Relaxed structures: ZnS/ZnS0.25Se0.75 on Zn0.9375Cd0.0625S(001)

Each layer is strained to the substrate's lattice, and an alloy is one quasirandom cell.

Bulk ZnS, strained in its (001) plane (ZnS), relaxed in r2SCAN+rVV10:
{"group": "I-4m2", "cell": {"a": 3.82, "c": 5.334}, "sites": [["S", "2d", 0, 0.5, 0.75], ["Zn", "2a", 0, 0, 0]]}

Bulk ZnS0.25Se0.75, strained in its (001) plane (4 S, 12 Se and 16 Zn atoms), relaxed in r2SCAN+rVV10:
32
Lattice="7.6396 0 0 0 7.6396 0 0 0 11.5629" pbc="T T T"
Zn 0.057 0.064 0.729
Zn 3.758 0.07 0.737
Zn 3.816 3.748 0.679
Zn 0.001 3.755 0.67
S 1.901 0.036 2.149
Se 5.734 0.031 2.149
Se 1.902 3.794 2.154
Se 5.735 3.788 2.151
Zn 1.905 5.797 3.521
Zn 1.851 1.854 3.609
Zn 5.731 5.73 3.58
Zn 5.792 1.907 3.67
S 0.016 1.903 5.043
Se 3.807 1.904 5.04
Se 0.014 5.735 5.042
Se 3.804 5.736 5.037
Zn 3.82 0.005 6.517
Zn 0.002 0.065 6.459
Zn 0.011 3.754 6.452
Zn 3.814 3.815 6.512
Se 1.896 0.033 7.968
Se 5.745 0.033 7.964
Se 1.897 3.785 7.972
Se 5.746 3.786 7.967
Zn 1.903 5.729 9.387
Zn 5.737 5.735 9.392
Zn 1.91 1.907 9.508
Zn 5.73 1.901 9.513
S 0.006 1.895 10.855
S 3.813 1.894 10.853
Se 0.006 5.744 10.866
Se 3.814 5.742 10.864

A superlattice of the two layers (30 S, 18 Se and 48 Zn atoms), relaxed in r2SCAN:
96
Lattice="7.6396 0 0 0 7.6396 0 0 0 33.3471" pbc="T T T"
Zn 0.014 3.773 0.646
Zn 0.001 0.051 0.661
Zn 3.806 3.829 0.7
Zn 3.82 7.637 0.721
S 1.896 0.008 2.02
S 5.745 0.006 2.014
S 1.896 3.815 2.018
S 5.743 3.817 1.993
Zn 5.731 1.917 3.341
Zn 1.898 5.731 3.339
Zn 5.741 5.725 3.334
Zn 1.908 1.912 3.356
S 3.823 1.911 4.675
S 7.636 1.911 4.681
S 3.821 5.729 4.66
S 7.638 5.729 4.681
Zn 7.639 0 6.008
Zn 0 3.82 6.009
Zn 3.82 3.824 6.002
Zn 3.82 7.636 6.002
S 1.911 3.82 7.339
S 5.728 3.82 7.339
S 1.911 7.639 7.342
S 5.728 7.639 7.342
Zn 1.909 1.912 8.676
Zn 5.73 1.911 8.673
Zn 1.909 5.727 8.676
Zn 5.73 5.728 8.672
S 3.821 1.915 10.013
S 7.637 1.915 10.016
S 3.822 5.723 10.011
S 7.637 5.723 10.013
Zn 3.821 7.638 11.335
Zn 7.637 7.637 11.342
Zn 3.827 3.82 11.359
Zn 7.632 3.82 11.366
S 1.913 3.824 12.687
S 5.726 3.818 12.713
S 1.912 7.633 12.671
S 5.726 7.637 12.68
Zn 1.911 1.905 13.998
Zn 5.724 1.892 14.035
Zn 1.918 5.733 14.024
Zn 5.719 5.743 14.037
S 0.012 1.894 15.35
S 3.804 1.892 15.362
S 0.007 5.744 15.352
S 3.809 5.744 15.383
Zn 3.757 0.012 16.746
Zn 0.002 3.82 16.651
Zn 3.812 3.806 16.682
Zn 0.056 7.638 16.71
S 1.894 0.011 18.146
Se 5.74 0.012 18.144
Se 1.895 3.807 18.15
Se 5.74 3.805 18.142
Zn 1.905 5.79 19.536
Zn 1.849 1.849 19.584
Zn 5.794 1.908 19.643
Zn 5.732 5.728 19.595
S 0.016 1.901 21.025
Se 3.808 1.903 21.017
Se 3.805 5.737 21.044
Se 0.014 5.736 21.051
Zn 0.013 3.746 22.443
Zn 3.823 0.015 22.511
Zn 0.004 0.072 22.454
Zn 3.815 3.806 22.5
Se 1.899 0.036 23.96
Se 5.746 0.037 23.958
Se 1.899 3.782 23.962
Se 5.746 3.783 23.957
Zn 1.904 5.729 25.375
Zn 5.737 5.735 25.381
Zn 1.91 1.909 25.5
Zn 5.731 1.904 25.505
S 0.007 1.896 26.845
S 3.814 1.896 26.843
Se 0.007 5.743 26.854
Se 3.815 5.743 26.853
Zn 3.818 3.749 28.23
Zn 0.002 3.756 28.223
Zn 0.057 0.065 28.281
Zn 3.76 0.072 28.288
S 1.902 0.04 29.697
Se 5.735 0.037 29.698
Se 1.904 3.788 29.704
Se 5.736 3.784 29.702
Zn 5.73 5.732 31.121
Zn 1.908 5.796 31.059
Zn 1.85 1.852 31.167
Zn 5.794 1.908 31.228
S 0.017 1.903 32.603
Se 3.806 1.903 32.596
Se 0.016 5.741 32.57
Se 3.803 5.743 32.57
